Relaxed point defects in Zn3Ta2O8 (C2/c)

Each is one defect in a periodic cell, named by the atoms that it adds and removes. Nearby atoms may have rearranged, and its site needn't be the most stable one. Unless it was free, the lattice is the bulk crystal's, which may come from another functional.

One O vacancy (O63Ta16Zn24, charge +2), loosely relaxed in r2SCAN:
103
Lattice="-4.6877 0 -8.5331 8.8657 -8.4105 -0.0038 -8.8657 -8.4105 0.0038" pbc="T T T"
Zn -6.135 -12.449 -8.478
Zn -10.521 -8.189 -8.49
Zn -3.272 -4.363 -8.52
Zn -1.68 -8.22 -8.414
Zn -6.12 -3.973 -8.45
O -0.12 -7.288 -7.761
O -9.202 -11.767 -7.651
O -4.593 -11.488 -7.728
O -8.979 -7.283 -7.731
O -4.575 -3.032 -7.734
O -4.859 -15.956 -7.635
O -0.341 -11.759 -7.628
O -4.744 -7.555 -7.625
Ta -4.502 -9.615 -7.465
Ta -0.075 -5.417 -7.482
Ta -4.478 -1.159 -7.471
O 2.196 -9.593 -7.371
Ta -8.931 -5.413 -7.443
O -2.185 -13.797 -7.287
O -7.053 -13.651 -7.256
O -6.603 -9.499 -7.273
O -2.619 -9.453 -7.253
O -11.471 -9.41 -7.287
O -2.18 -5.359 -7.295
O -7.037 -5.236 -7.278
Zn -1.307 -10.632 -6.366
Zn -5.725 -6.382 -6.397
Zn -1.33 -2.209 -6.448
Zn 3.119 -6.381 -6.333
O -0.443 -13.728 -5.493
O -4.438 -13.588 -5.49
Ta 1.894 -9.683 -5.492
O -8.891 -9.481 -5.475
O 3.971 -9.489 -5.521
O 0.016 -9.441 -5.474
O -0.39 -5.374 -5.498
O -4.417 -5.223 -5.517
O -4.806 -9.716 -5.449
Ta -2.531 -13.838 -5.336
Ta -7.013 -9.542 -5.346
Ta -2.536 -5.411 -5.342
O -2.373 -11.733 -5.158
O -6.633 -7.58 -5.159
O -2.22 -3.359 -5.154
O 1.972 -11.512 -5.136
O 2.119 -7.545 -5.051
O -2.487 -15.695 -5.027
O -6.827 -11.459 -5.023
O -2.465 -7.278 -5.037
Zn -4.884 -11.769 -4.88
Zn 0.521 -4.057 -4.54
Zn -9.826 -8.243 -4.25
Zn -0.915 -8.18 -4.301
Zn -5.357 -4.014 -4.306
Zn 0.683 -12.847 -4.233
Zn -3.747 -8.628 -4.207
Zn 5.084 -8.589 -4.236
O -2.18 -9.542 -3.477
O -6.642 -5.356 -3.508
O -2.279 -1.143 -3.476
O -2.396 -13.463 -3.374
O -6.863 -9.25 -3.367
O -2.426 -5.057 -3.369
O 2.095 -9.5 -3.312
Ta -2.147 -11.411 -3.156
Ta -2.179 -3.012 -3.16
O -0.254 -11.615 -3.062
Ta 2.24 -7.671 -3.107
O 4.103 -7.323 -3.052
Ta -6.569 -7.214 -3.137
O -4.257 -11.436 -3.046
O -4.68 -7.398 -3.007
O -8.704 -7.269 -3.038
O 0.247 -7.271 -3.024
O -0.262 -3.151 -3.034
O -4.289 -3.078 -3.023
Zn -3.415 -14.595 -2.175
Zn -7.811 -10.417 -2.127
Zn -3.381 -6.208 -2.127
Zn 0.969 -10.569 -2.022
O 6.76 -7.378 -1.305
O 2.339 -3.21 -1.264
O 2.337 -11.647 -1.192
O -2.495 -11.473 -1.222
O -2.053 -7.378 -1.245
O 1.952 -7.278 -1.21
O -6.94 -7.24 -1.211
O -2.509 -3.059 -1.218
Ta -0.222 -15.608 -1.101
Ta -4.635 -11.417 -1.118
Ta 4.226 -11.431 -1.07
Ta -0.181 -7.169 -1.038
O 0.098 -9.272 -0.889
O -4.347 -5.07 -0.877
O 4.512 -5.059 -0.91
O 0.091 -0.834 -0.898
O -0.144 -13.747 -0.784
O -4.564 -9.554 -0.772
O 4.262 -9.551 -0.808
O -0.113 -5.32 -0.752
Zn -3.017 -8.612 -0.064
Zn 5.825 -8.61 -0.135
Zn 1.4 -12.879 -0.002

One Ta vacancy (O64Ta15Zn24, charge -5), loosely relaxed in r2SCAN:
103
Lattice="-4.6877 0 -8.5331 8.8657 -8.4105 -0.0038 -8.8657 -8.4105 0.0038" pbc="T T T"
Zn -3.308 -12.75 -8.525
Zn -7.687 -8.522 -8.474
Zn -6.143 -12.328 -8.371
Zn -10.587 -8.189 -8.429
O -0.329 -11.715 -7.679
O -4.582 -11.445 -7.711
O -0.031 -7.258 -7.722
O -9.062 -7.229 -7.671
O -4.727 -15.878 -7.599
O -9.095 -11.713 -7.581
O -4.875 -7.566 -7.61
O -4.712 -3.006 -7.603
Ta -4.439 -9.539 -7.417
Ta -0.082 -5.479 -7.39
Ta -8.932 -5.351 -7.448
Ta -4.563 -1.204 -7.423
O -2.208 -13.695 -7.272
O -7.031 -13.604 -7.26
O -6.661 -9.588 -7.275
O 2.232 -9.432 -7.257
O -2.139 -5.277 -7.328
O -7.046 -5.214 -7.316
O -2.634 -9.524 -7.198
O -11.496 -9.426 -7.236
Zn -1.259 -10.572 -6.418
Zn -5.763 -6.389 -6.391
Zn -1.306 -2.201 -6.399
Zn 3.122 -6.377 -6.348
O -0.395 -13.657 -5.505
O -8.863 -9.465 -5.476
O -4.868 -9.445 -5.477
O 4 -9.438 -5.46
O -4.446 -5.231 -5.514
O -4.43 -13.639 -5.416
O 0.006 -9.473 -5.429
O -0.414 -5.514 -5.447
Ta -2.53 -5.384 -5.448
Ta -2.544 -13.785 -5.317
Ta -6.949 -9.671 -5.328
Ta 1.93 -9.395 -5.215
O 1.974 -7.443 -5.24
O -2.236 -3.381 -5.181
O -2.347 -15.644 -5.077
O -2.251 -11.735 -5.141
O -6.726 -11.452 -5.105
O 1.971 -11.382 -5.096
O -6.74 -7.51 -5.133
O -2.56 -7.263 -5.087
Zn -1.062 -8.274 -4.371
Zn -5.384 -3.939 -4.406
Zn 0.682 -12.64 -4.282
Zn -9.771 -8.271 -4.257
Zn -3.837 -8.514 -4.195
Zn 5.141 -8.537 -4.212
Zn -5.52 -12.556 -4.088
Zn 0.976 -6.093 -4.121
O -2.345 -9.536 -3.466
O -6.713 -5.292 -3.507
O -2.236 -1.186 -3.542
O -2.425 -5.073 -3.407
O -2.387 -13.451 -3.344
O 2.093 -9.357 -3.28
O -6.856 -9.237 -3.338
Ta -2.225 -11.403 -3.167
Ta -6.642 -7.159 -3.187
Ta -2.071 -3.064 -3.184
O -4.298 -3.108 -3.061
O -4.28 -11.492 -2.959
O -0.313 -11.539 -3.013
O -8.731 -7.262 -2.991
O -4.741 -7.3 -2.989
O -0.133 -7.311 -3.038
O 4.368 -7.335 -3.028
O 2.157 -5.143 -3.047
O -0.278 -3.06 -2.908
Zn -3.387 -14.579 -2.078
Zn -7.758 -10.456 -2.084
Zn 1.005 -10.433 -2.106
Zn -3.327 -6.207 -2.121
Zn 3.076 -8.184 -1.971
O 2.34 -11.613 -1.24
O -2.485 -11.454 -1.198
Ta 4.245 -11.424 -1.151
O 6.804 -7.372 -1.173
O -6.93 -7.222 -1.206
O -2.519 -3.138 -1.231
O -2.116 -7.335 -1.136
Ta -0.116 -7.213 -1.111
Zn 1.983 -5.139 -1.107
O 2.402 -3.112 -1.106
Ta -0.193 -15.578 -1.015
Ta -4.594 -11.356 -0.969
O 4.322 -9.544 -0.975
O 1.825 -7.156 -1.014
O 0.07 -9.277 -0.881
O -4.386 -5.08 -0.892
O 4.46 -5.038 -0.856
O 0.119 -0.819 -0.852
O -0.138 -13.701 -0.766
O -0.092 -5.337 -0.838
O -4.542 -9.474 -0.725
Zn 5.735 -8.615 -0.003
Zn -1.282 -4.056 -0.021

One Ta vacancy (O64Ta15Zn24, charge -4, atomic moments summing to 0.9 μB), loosely relaxed in r2SCAN:
103
Lattice="-4.6877 0 -8.5331 8.8657 -8.4105 -0.0038 -8.8657 -8.4105 0.0038" pbc="T T T"
Zn 1.052 -8.62 -8.526
Zn -7.703 -8.526 -8.461
Zn -6.139 -12.324 -8.376
Zn -10.594 -8.182 -8.429
O -0.322 -11.719 -7.676
O -4.576 -11.435 -7.726
O -0.029 -7.254 -7.727
O -9.065 -7.231 -7.671
O -4.725 -15.881 -7.608
O -9.108 -11.712 -7.593
O -4.864 -7.561 -7.617
O -4.709 -3.004 -7.6
Ta -4.428 -9.534 -7.415
Ta -0.082 -5.476 -7.398
Ta -8.925 -5.353 -7.446
Ta -4.561 -1.202 -7.418
O -2.209 -13.699 -7.275
O -7.034 -13.594 -7.262
O -6.662 -9.592 -7.271
O -2.135 -5.277 -7.312
O -7.04 -5.221 -7.322
O -2.624 -9.516 -7.191
O -11.495 -9.428 -7.241
O 2.232 -9.427 -7.243
Zn -1.25 -10.573 -6.416
Zn -5.761 -6.394 -6.386
Zn 3.119 -6.383 -6.376
Zn -1.309 -2.201 -6.398
O -0.398 -13.664 -5.504
O -8.863 -9.47 -5.47
O -4.866 -9.459 -5.478
O 4.005 -9.42 -5.453
O -4.447 -5.232 -5.51
O -4.432 -13.648 -5.418
O 0.011 -9.47 -5.421
O -0.406 -5.498 -5.446
Ta -2.539 -5.379 -5.429
Ta -2.535 -13.788 -5.325
Ta -6.951 -9.668 -5.326
Ta 1.936 -9.404 -5.209
O 1.985 -7.429 -5.228
O -2.238 -3.375 -5.172
O -2.363 -15.646 -5.061
O -2.251 -11.739 -5.143
O 1.973 -11.379 -5.086
O -6.739 -7.525 -5.138
O -2.561 -7.257 -5.076
O -6.751 -11.464 -5.049
Zn -1.074 -8.285 -4.371
Zn -5.381 -3.941 -4.401
Zn 0.686 -12.651 -4.283
Zn -9.78 -8.278 -4.254
Zn -3.84 -8.519 -4.193
Zn 5.124 -8.505 -4.204
Zn 0.946 -6.134 -4.164
Zn -5.46 -12.519 -4.144
O -2.349 -9.54 -3.458
O -6.711 -5.297 -3.516
O -2.266 -1.17 -3.519
O -2.422 -5.067 -3.396
O -2.396 -13.453 -3.348
O 2.106 -9.347 -3.273
O -6.854 -9.235 -3.339
Ta -2.214 -11.406 -3.17
Ta -6.642 -7.161 -3.185
Ta -2.071 -3.054 -3.18
O 2.196 -5.18 -3.079
O -4.296 -3.111 -3.056
O -4.28 -11.499 -2.968
O -0.308 -11.543 -3.014
O -8.734 -7.265 -2.996
O -4.742 -7.305 -2.988
O -0.144 -7.301 -3.043
O 4.307 -7.292 -3.011
O -0.267 -3.064 -2.921
Zn -3.369 -14.573 -2.064
Zn -7.77 -10.429 -2.08
Zn 1.012 -10.438 -2.117
Zn -3.342 -6.204 -2.125
Zn 3.087 -8.245 -1.907
O 2.346 -11.612 -1.242
O -2.498 -11.463 -1.202
O 6.794 -7.374 -1.184
O -6.939 -7.222 -1.208
O 2.397 -3.15 -1.164
O -2.513 -3.141 -1.23
Ta 4.251 -11.435 -1.149
O -2.12 -7.334 -1.132
Ta -0.141 -7.216 -1.114
O 1.838 -7.107 -1.078
Ta -0.198 -15.578 -1.024
Ta -4.591 -11.35 -0.975
O 4.326 -9.542 -0.977
Zn 1.99 -5.134 -1.018
O 0.111 -9.254 -0.888
O -0.068 -5.331 -0.85
O -4.388 -5.079 -0.89
O 4.438 -5.045 -0.866
O -0.144 -13.702 -0.769
O 0.108 -0.82 -0.848
O -4.557 -9.475 -0.733
Zn 1.38 -12.754 0
Zn -1.274 -4.058 -0.017

One interstitial O atom (O65Ta16Zn24, charge -2), loosely relaxed in r2SCAN:
105
Lattice="-4.6877 0 -8.5331 8.8657 -8.4105 -0.0038 -8.8657 -8.4105 0.0038" pbc="T T T"
Zn 1.101 -8.599 -8.518
Zn -10.594 -8.258 -8.527
Zn -6.123 -4.031 -8.518
O -4.312 -11.373 -8.373
Zn -1.779 -8.19 -8.375
Zn -6.039 -12.294 -8.278
O -9.108 -7.236 -7.787
O -9.164 -11.765 -7.657
O -4.675 -7.526 -7.668
O -0.184 -7.265 -7.717
O -4.605 -3.097 -7.726
O -4.778 -16.013 -7.648
O -0.369 -11.746 -7.638
Ta -4.499 -1.228 -7.473
Ta -4.633 -9.699 -7.431
Ta -8.935 -5.387 -7.449
Ta -0.05 -5.388 -7.436
O -7.027 -13.686 -7.287
O -2.204 -13.727 -7.317
O 2.238 -9.559 -7.302
O -11.466 -9.49 -7.285
O -6.649 -9.204 -7.345
O -7.039 -5.277 -7.305
O -2.179 -5.318 -7.3
O -2.697 -9.446 -7.244
O -5.709 -11.151 -6.386
Zn -1.375 -10.599 -6.412
Zn -5.731 -6.514 -6.398
Zn 3.136 -6.455 -6.407
Zn -1.22 -2.192 -6.395
O -8.761 -9.451 -5.564
O -4.43 -13.696 -5.517
O -0.414 -13.728 -5.509
O 4.036 -9.559 -5.51
O 0.008 -9.49 -5.52
O -4.816 -9.164 -5.468
O -4.42 -5.279 -5.498
O -0.388 -5.314 -5.492
Ta -2.542 -13.804 -5.374
Ta -6.823 -9.701 -5.37
Ta -2.522 -5.386 -5.356
Ta 1.907 -9.636 -5.334
O -2.299 -11.766 -5.152
O 2.183 -7.601 -5.161
O -2.227 -3.336 -5.169
O -2.408 -15.679 -5.089
O 2.016 -11.505 -5.083
O -6.803 -7.523 -5.138
O -2.347 -7.234 -5.016
Zn -5.414 -12.285 -4.545
O -7.153 -11.372 -4.439
Zn -9.678 -8.196 -4.433
Zn 5.171 -8.602 -4.289
Zn -0.865 -8.26 -4.277
Zn -5.335 -4.032 -4.285
Zn 0.687 -12.791 -4.246
Zn -3.678 -8.487 -4.157
Zn 0.607 -4.537 -4.035
O -2.213 -9.561 -3.464
O 2.268 -5.416 -3.529
O -6.664 -5.315 -3.494
O -2.14 -1.115 -3.543
O -2.416 -13.491 -3.382
O 1.953 -9.308 -3.358
O -6.76 -9.188 -3.354
O -2.431 -5.024 -3.389
Ta -2.159 -11.441 -3.153
Ta 2.318 -7.254 -3.166
Ta -6.591 -7.201 -3.198
Ta -2.164 -2.969 -3.188
O -0.266 -11.592 -3.051
O -4.285 -11.515 -3.062
O -4.243 -3.023 -3.057
O 4.216 -7.442 -3.041
O -8.729 -7.263 -3.039
O -4.688 -7.291 -2.995
O 0.185 -7.236 -3.046
O -0.342 -3.279 -2.839
Zn -7.757 -10.47 -2.295
Zn -3.384 -14.632 -2.136
Zn -3.384 -6.134 -2.136
Zn 0.987 -10.471 -1.981
O 2.438 -11.689 -1.436
O -2.087 -7.297 -1.276
O -2.489 -11.514 -1.215
O 6.745 -7.443 -1.237
O 1.955 -7.257 -1.232
O -6.956 -7.233 -1.226
O 2.359 -3.183 -1.23
O -2.528 -3.021 -1.213
Ta -0.223 -15.669 -1.109
Ta -4.615 -11.441 -1.123
Ta 4.26 -11.379 -1.086
Ta -0.185 -7.202 -1.074
O -0.003 -9.187 -0.918
O 4.514 -5.08 -0.895
O -4.337 -5.023 -0.883
O 0.143 -0.899 -0.919
O -4.561 -9.561 -0.813
O -0.109 -5.316 -0.779
O -0.175 -13.828 -0.743
O 4.236 -9.523 -0.731
Zn 1.491 -12.949 -0.241
Zn -3.094 -8.494 -0.111
Zn 1.411 -4.385 -0.037

One interstitial O atom (O65Ta16Zn24, charge -1, atomic moments summing to 0.9 μB), loosely relaxed in r2SCAN:
105
Lattice="-4.6877 0 -8.5331 8.8657 -8.4105 -0.0038 -8.8657 -8.4105 0.0038" pbc="T T T"
Zn 1.11 -8.597 -8.491
Zn -10.56 -8.244 -8.487
Zn -6.106 -4.005 -8.466
Zn -6.022 -12.378 -8.373
Zn -1.748 -8.202 -8.445
O -9.036 -7.26 -7.777
O -9.206 -11.758 -7.656
O -0.191 -7.262 -7.719
O -4.584 -3.072 -7.697
O -4.8 -16.003 -7.615
O -0.353 -11.757 -7.634
O -4.784 -7.562 -7.633
Ta -4.568 -9.699 -7.487
Ta -8.926 -5.402 -7.444
Ta -0.071 -5.385 -7.441
Ta -4.514 -1.205 -7.402
O -7.045 -13.668 -7.289
O -2.194 -13.742 -7.316
O 2.224 -9.56 -7.262
O -11.482 -9.454 -7.272
O -6.676 -9.467 -7.328
O -2.675 -9.452 -7.26
O -2.196 -5.328 -7.278
O -7.035 -5.243 -7.273
O -5.074 -11.45 -6.657
Zn -1.354 -10.616 -6.4
Zn -5.717 -6.431 -6.372
Zn 3.097 -6.444 -6.388
Zn -1.265 -2.186 -6.406
O -4.421 -13.783 -5.466
O -0.412 -13.76 -5.502
O 4.013 -9.552 -5.462
O -0.017 -9.482 -5.493
O -8.869 -9.377 -5.542
O -4.92 -9.324 -5.476
O -4.419 -5.252 -5.456
O -0.397 -5.306 -5.492
Ta -2.538 -13.832 -5.363
Ta -6.964 -9.528 -5.362
Ta 1.877 -9.625 -5.294
Ta -2.517 -5.393 -5.331
O -2.297 -11.783 -5.154
O -2.238 -3.329 -5.157
O -2.45 -15.699 -5.059
O 2.138 -7.58 -5.143
O -6.813 -7.466 -5.122
O 1.993 -11.497 -5.035
O -2.406 -7.253 -5.013
O -7.004 -11.379 -4.943
Zn -5.285 -12.242 -4.619
Zn -9.762 -8.176 -4.326
Zn -0.9 -8.246 -4.259
Zn -5.346 -4.007 -4.25
Zn 0.675 -12.812 -4.241
Zn -3.736 -8.557 -4.214
Zn 5.119 -8.602 -4.211
Zn 0.698 -4.406 -4.184
O -2.244 -9.566 -3.478
O 2.259 -5.344 -3.547
O -2.185 -1.111 -3.481
O -2.418 -13.494 -3.372
O -6.875 -9.213 -3.354
O -6.672 -5.317 -3.437
O -2.402 -5.034 -3.363
O 1.95 -9.273 -3.334
Ta -2.155 -11.445 -3.162
Ta 2.272 -7.183 -3.17
Ta -2.129 -2.977 -3.189
O -0.267 -11.589 -3.056
O -4.297 -11.501 -3.073
Ta -6.606 -7.188 -3.144
O 4.164 -7.413 -3.009
O -8.739 -7.255 -2.997
O -4.709 -7.344 -3.016
O 0.155 -7.22 -3.029
O -0.248 -3.181 -2.988
O -4.214 -3.028 -3.048
Zn -3.413 -14.623 -2.136
Zn -7.808 -10.405 -2.137
Zn -3.392 -6.177 -2.149
Zn 1.016 -10.468 -2.027
O 2.474 -11.686 -1.439
O -2.093 -7.327 -1.261
O -2.503 -11.527 -1.225
O 6.726 -7.409 -1.211
O -6.953 -7.249 -1.196
O 1.936 -7.204 -1.217
O 2.343 -3.167 -1.234
O -2.478 -3.045 -1.22
Ta -0.249 -15.673 -1.069
Ta -4.624 -11.438 -1.127
Ta 4.3 -11.393 -1.085
Ta -0.196 -7.173 -1.063
O 0.061 -9.154 -0.928
O 4.488 -5.07 -0.894
O -4.322 -5.046 -0.883
O 0.081 -0.879 -0.867
O -4.562 -9.561 -0.806
O -0.145 -13.83 -0.719
O 4.266 -9.535 -0.732
O -0.11 -5.299 -0.745
Zn 1.541 -12.972 -0.269
O 0.359 -11.335 -0.079
Zn -3.043 -8.563 -0.1
Zn 1.422 -4.369 -0.014

One interstitial Zn atom (O64Ta16Zn25, charge +2), loosely relaxed in r2SCAN:
105
Lattice="-4.6877 0 -8.5331 8.8657 -8.4105 -0.0038 -8.8657 -8.4105 0.0038" pbc="T T T"
Zn -3.241 -12.813 -8.461
Zn -6.137 -4.015 -8.461
Zn -10.549 -8.216 -8.413
O -4.805 -11.504 -7.842
O -0.152 -7.357 -7.785
O -8.992 -7.291 -7.7
O -4.584 -3.094 -7.739
O -4.762 -16.009 -7.626
O -0.348 -11.79 -7.647
O -8.997 -11.719 -7.606
O -4.851 -7.618 -7.649
Ta -4.512 -9.594 -7.489
Ta -0.108 -5.52 -7.485
O -2.635 -9.518 -7.354
Ta -8.933 -5.418 -7.408
Ta -4.489 -1.239 -7.399
O -2.186 -13.812 -7.262
O -7.068 -13.657 -7.299
O -6.703 -9.653 -7.296
O 2.243 -9.58 -7.305
O -11.464 -9.486 -7.254
O -2.15 -5.259 -7.329
O -7.048 -5.24 -7.252
Zn -6.887 -11.709 -7.169
Zn -1.268 -10.601 -6.439
Zn -5.725 -6.399 -6.408
Zn 3.132 -6.407 -6.437
Zn -1.262 -2.223 -6.4
O -0.438 -13.744 -5.456
O -4.431 -13.648 -5.513
O 4.004 -9.594 -5.471
O -8.849 -9.453 -5.462
O -4.866 -9.535 -5.542
O -0.008 -9.426 -5.53
O -0.414 -5.382 -5.526
O -4.439 -5.22 -5.529
Ta 1.882 -9.605 -5.367
Ta -2.546 -5.359 -5.367
Ta -2.54 -13.877 -5.317
O -2.3 -11.741 -5.221
Ta -6.967 -9.499 -5.247
O 2.171 -7.557 -5.168
O -2.471 -7.244 -5.157
O -2.24 -3.341 -5.154
O -6.887 -11.487 -5.148
O -6.699 -7.538 -5.14
O -2.494 -15.727 -5.015
O 1.896 -11.467 -4.983
Zn -0.912 -8.122 -4.406
Zn -5.392 -12.473 -4.295
Zn -3.778 -8.502 -4.324
Zn -9.833 -8.26 -4.266
Zn -5.4 -4.007 -4.334
Zn 0.608 -12.794 -4.156
Zn 5.06 -8.646 -4.176
Zn 0.621 -4.441 -4.218
O -2.24 -9.468 -3.587
O 2.178 -5.329 -3.483
O -2.455 -13.437 -3.372
O 1.996 -9.246 -3.378
O -6.698 -5.326 -3.437
O -2.422 -5.08 -3.393
O -2.259 -1.157 -3.437
Ta -2.313 -11.309 -3.332
O -6.825 -9.305 -3.331
Ta 2.27 -7.207 -3.191
Ta -2.16 -3.025 -3.156
O -4.323 -11.438 -3.063
O -4.699 -7.356 -3.061
Ta -6.59 -7.173 -3.118
O 0.132 -7.241 -3.06
O 4.157 -7.364 -3.011
O -8.697 -7.35 -3.019
O -0.259 -3.184 -3.029
O -4.295 -3.119 -3.034
O -0.383 -11.609 -2.896
Zn 1.056 -10.397 -2.174
Zn -3.392 -14.615 -2.13
Zn -7.828 -10.457 -2.099
Zn -3.399 -6.205 -2.132
O -2.56 -11.38 -1.297
O -2.116 -7.406 -1.26
O 2.296 -11.586 -1.201
O 6.782 -7.374 -1.24
O -6.909 -7.323 -1.21
O 1.898 -7.291 -1.242
O 2.355 -3.19 -1.213
O -2.52 -3.101 -1.224
Ta -0.188 -15.727 -1.072
Ta 4.206 -11.476 -1.103
Ta -4.629 -11.406 -1.072
Ta -0.23 -7.227 -1.131
Zn -0.965 -12.308 -0.976
O 0.046 -9.281 -0.924
O -4.376 -5.097 -0.869
O 4.492 -5.052 -0.89
O 0.08 -0.903 -0.872
O 0.057 -13.852 -0.823
O -4.596 -9.551 -0.758
O 4.316 -9.599 -0.818
O -0.156 -5.378 -0.757
Zn 5.868 -8.687 -0.101
Zn 3.004 -8.301 -0.05
Zn 1.376 -4.422 -0.068
Zn -3.04 -8.608 -0.044

One interstitial Zn atom (O64Ta16Zn25, charge +1, atomic moments summing to 0.8 μB), loosely relaxed in r2SCAN:
105
Lattice="-4.6877 0 -8.5331 8.8657 -8.4105 -0.0038 -8.8657 -8.4105 0.0038" pbc="T T T"
Zn -6.125 -4.021 -8.466
Zn -3.229 -12.772 -8.409
Zn -10.537 -8.232 -8.406
O -4.8 -11.506 -7.852
O -0.151 -7.34 -7.795
O -8.999 -7.285 -7.681
O -4.584 -3.101 -7.716
O -4.76 -16.033 -7.622
O -0.338 -11.779 -7.633
O -9.018 -11.719 -7.611
O -4.828 -7.603 -7.645
Ta -4.507 -9.603 -7.499
Ta -0.122 -5.486 -7.521
O -2.625 -9.529 -7.357
Ta -8.935 -5.414 -7.387
Ta -4.481 -1.248 -7.383
O -7.071 -13.666 -7.324
Zn -6.931 -11.694 -7.271
O -6.692 -9.622 -7.319
O 2.246 -9.583 -7.297
O -2.17 -5.268 -7.332
O -7.042 -5.232 -7.254
O -2.164 -13.784 -7.237
O -11.46 -9.482 -7.237
Zn 3.119 -6.417 -6.463
Zn -1.293 -10.642 -6.384
Zn -5.723 -6.392 -6.408
Zn -1.252 -2.245 -6.411
O -4.426 -13.682 -5.561
O -4.865 -9.528 -5.553
O 4.002 -9.6 -5.458
O -8.858 -9.443 -5.469
O -0.016 -9.434 -5.525
O -0.431 -5.365 -5.54
O -4.443 -5.224 -5.508
O -0.418 -13.743 -5.438
Ta 1.873 -9.613 -5.362
Ta -2.542 -5.363 -5.37
Ta -2.533 -13.803 -5.273
Ta -6.974 -9.509 -5.272
O -2.337 -11.737 -5.176
O -6.922 -11.489 -5.226
O 2.175 -7.566 -5.174
O -6.704 -7.534 -5.152
O -2.468 -7.25 -5.161
O -2.261 -3.335 -5.154
O -2.485 -15.679 -4.976
O 1.899 -11.474 -4.981
Zn -5.443 -12.511 -4.408
Zn -0.916 -8.133 -4.395
Zn -3.777 -8.507 -4.334
Zn -9.842 -8.246 -4.279
Zn -5.41 -4.022 -4.316
Zn 5.063 -8.612 -4.198
Zn 0.593 -4.426 -4.235
Zn 0.584 -12.771 -4.12
O -2.244 -9.435 -3.533
O 2.138 -5.341 -3.524
O -6.817 -9.317 -3.36
O 1.988 -9.249 -3.375
O -6.709 -5.334 -3.421
O -2.417 -5.08 -3.392
O -2.273 -1.148 -3.439
O -2.444 -13.424 -3.322
Ta -2.409 -11.262 -3.199
Ta 2.262 -7.21 -3.197
Ta -2.171 -3.015 -3.161
O -4.423 -11.543 -3.136
O -4.695 -7.347 -3.075
Ta -6.587 -7.184 -3.132
O 0.128 -7.249 -3.052
O -8.694 -7.363 -3.02
O 4.15 -7.356 -3.013
O -0.266 -3.16 -3.046
O -4.298 -3.128 -3.025
O -0.382 -11.625 -2.867
Zn 1.024 -10.412 -2.186
Zn -3.393 -14.613 -2.123
Zn -7.799 -10.468 -2.107
Zn -3.4 -6.198 -2.131
O 2.302 -11.571 -1.188
O -2.512 -11.481 -1.165
Ta -4.571 -11.366 -1.153
O -6.891 -7.373 -1.226
O -2.105 -7.375 -1.243
O 6.798 -7.37 -1.231
O 1.909 -7.294 -1.241
O 2.367 -3.157 -1.207
O -2.509 -3.097 -1.223
Ta -0.169 -15.763 -1.073
Ta 4.209 -11.473 -1.086
Ta -0.213 -7.21 -1.118
Zn -0.911 -12.422 -1.036
O 0.05 -9.266 -0.923
O -4.368 -5.096 -0.857
O 4.468 -5.053 -0.909
O 0.089 -0.925 -0.867
O 0.144 -13.903 -0.787
O 4.341 -9.596 -0.822
O -4.577 -9.513 -0.789
O -0.132 -5.356 -0.764
Zn 5.872 -8.668 -0.079
Zn 1.411 -4.382 -0.092
Zn -3.041 -8.578 -0.045
Zn 3.017 -8.31 -0.046
